Relaxed structures from a DFT study of the aqueous equilibrium [Zn(H2O)6]²⁺ + S2O3²⁻ ⇌ [Zn(S2O3)(H2O)5] + H2O; ligand, in any protonation state: thiosulfate

They can include metastable forms and fragments. Learned potentials proposed many of the starting structures.

A dissolved species (10 H, 8 O, 2 S and 1 Zn atoms, singlet), relaxed in B3LYP-D4 in a continuum of water:
21
pbc="F F F"
Zn 0.291 -0.107 0.367
S -1.883 -1.124 0.638
S -2.623 -0.95 -1.288
O -1.71 -1.694 -2.193
O -2.636 0.489 -1.65
O -3.971 -1.522 -1.289
O -0.334 1.597 -0.823
O 0.11 1.027 2.228
O 2.259 0.833 0.184
O 1.376 -1.595 1.528
O 0.814 -1.173 -1.42
H -0.046 -1.422 -1.848
H -0.785 1.367 2.39
H -1.221 1.337 -1.185
H 2.22 1.78 -0.025
H 2.18 -1.911 1.085
H 1.279 -0.615 -2.063
H 0.69 1.806 2.264
H 2.813 0.768 0.978
H 1.675 -1.265 2.392
H -0.496 2.376 -0.269

A dissolved species (8 H, 7 O, 2 S and 1 Zn atoms, singlet), relaxed in B3LYP-D4 in a continuum of water:
18
pbc="F F F"
Zn 0.307 -0.135 -0.605
S 1.185 1.822 0.312
S -0.237 2.056 1.825
O -0.289 0.793 2.596
O 0.209 3.184 2.64
O -1.541 2.317 1.173
O 2.134 -1.286 -0.767
O -0.327 -1.363 0.969
O -1.751 0.501 -0.806
O 0.14 -0.578 -2.62
H 2.612 -1.375 0.074
H 2.022 -2.194 -1.094
H 0.342 -2.021 1.22
H -0.368 -0.716 1.721
H -2.394 -0.201 -0.614
H -1.874 1.183 -0.098
H 0.6 -1.362 -2.963
H -0.769 -0.624 -2.962

A dissolved species (6 H, 6 O, 2 S and 1 Zn atoms, singlet), relaxed in B3LYP-D4 in a continuum of water:
15
pbc="F F F"
Zn 0.317 0.328 -0.816
S 0.695 1.89 0.813
S -0.143 0.694 2.327
O -0.04 1.473 3.557
O 0.64 -0.559 2.379
O -1.546 0.422 1.944
O 0.698 0.391 -2.783
O 1.185 -1.407 -0.141
O -1.682 -0.135 -0.706
H 0.216 1.077 -3.278
H 1.633 0.488 -3.033
H 0.756 -2.233 -0.422
H 1.061 -1.343 0.84
H -1.917 -1.048 -0.943
H -1.874 -0.037 0.262

A dissolved species (8 H, 7 O, 2 S and 1 Zn atoms, singlet), relaxed in B3LYP-D4 in a continuum of water:
18
pbc="F F F"
Zn -0.674 -0.078 0.069
S 0.189 1.422 1.637
S 2.173 1.343 0.99
O 2.939 2.183 1.909
O 2.604 -0.074 1.037
O 2.214 1.848 -0.401
O -1.748 -1.356 1.451
O 0.088 0.845 -1.751
O -2.493 -0.001 -0.912
O 0.753 -1.572 -0.224
H -1.188 -1.72 2.155
H 0.911 1.296 -1.433
H -2.459 -0.038 -1.882
H 0.972 -1.715 -1.159
H -0.488 1.556 -2.074
H -2.178 -2.127 1.045
H -3.184 -0.63 -0.643
H 1.569 -1.181 0.187

A dissolved species with 12 outer waters (34 H, 20 O, 2 S and 1 Zn atoms, singlet), relaxed in B3LYP-D4 in a continuum of water:
57
pbc="F F F"
Zn 0.026 -0.833 1.207
S -1.814 -2.455 1.314
S -2.759 -2.141 -0.471
O -1.764 -2.262 -1.568
O -3.299 -0.74 -0.462
O -3.841 -3.116 -0.603
O -1.012 0.669 0
O -0.436 0.311 2.994
O 1.664 0.601 0.962
O 1.248 -2.106 2.408
O 0.771 -1.711 -0.658
H -0.042 -1.993 -1.136
H -1.357 0.184 3.358
H -1.936 0.38 -0.175
H 1.927 0.636 0.01
H 1.981 -2.485 1.866
H 1.196 -0.993 -1.198
H -0.369 1.262 2.743
H 2.487 0.447 1.494
H 1.647 -1.625 3.165
H -1.056 1.522 0.463
O 1.807 -0.298 4.441
H 1.703 -0.48 5.387
H 0.931 0.014 4.11
O -4.286 0.524 -2.729
H -4.032 0.094 -1.881
H -4.349 1.468 -2.521
O 0.096 2.701 1.741
H 0.854 2.154 1.427
H 0.476 3.504 2.127
O 1.965 0.44 -1.726
H 2.755 0.403 -2.317
H 1.276 0.917 -2.249
O 0.078 1.58 -3.338
H -0.641 0.894 -3.437
H -0.364 2.396 -3.064
O 2.04 1.52 -5.276
H 1.295 1.621 -4.635
H 2.208 2.413 -5.613
O -4.546 0.259 1.792
H -4.746 1.182 1.576
H -4.112 -0.104 0.985
O -2.913 0.053 3.967
H -3.052 -0.837 4.324
H -3.515 0.11 3.18
O 3.788 0.208 2.61
H 4.289 1.021 2.774
H 3.214 0.092 3.401
O -1.783 -0.33 -3.633
H -2.67 0.058 -3.455
H -1.697 -1.015 -2.935
O 2.856 -3.142 0.46
H 2.168 -2.725 -0.107
H 3.669 -2.652 0.268
O 3.955 0.441 -3.626
H 3.355 0.88 -4.28
H 4.664 1.083 -3.463
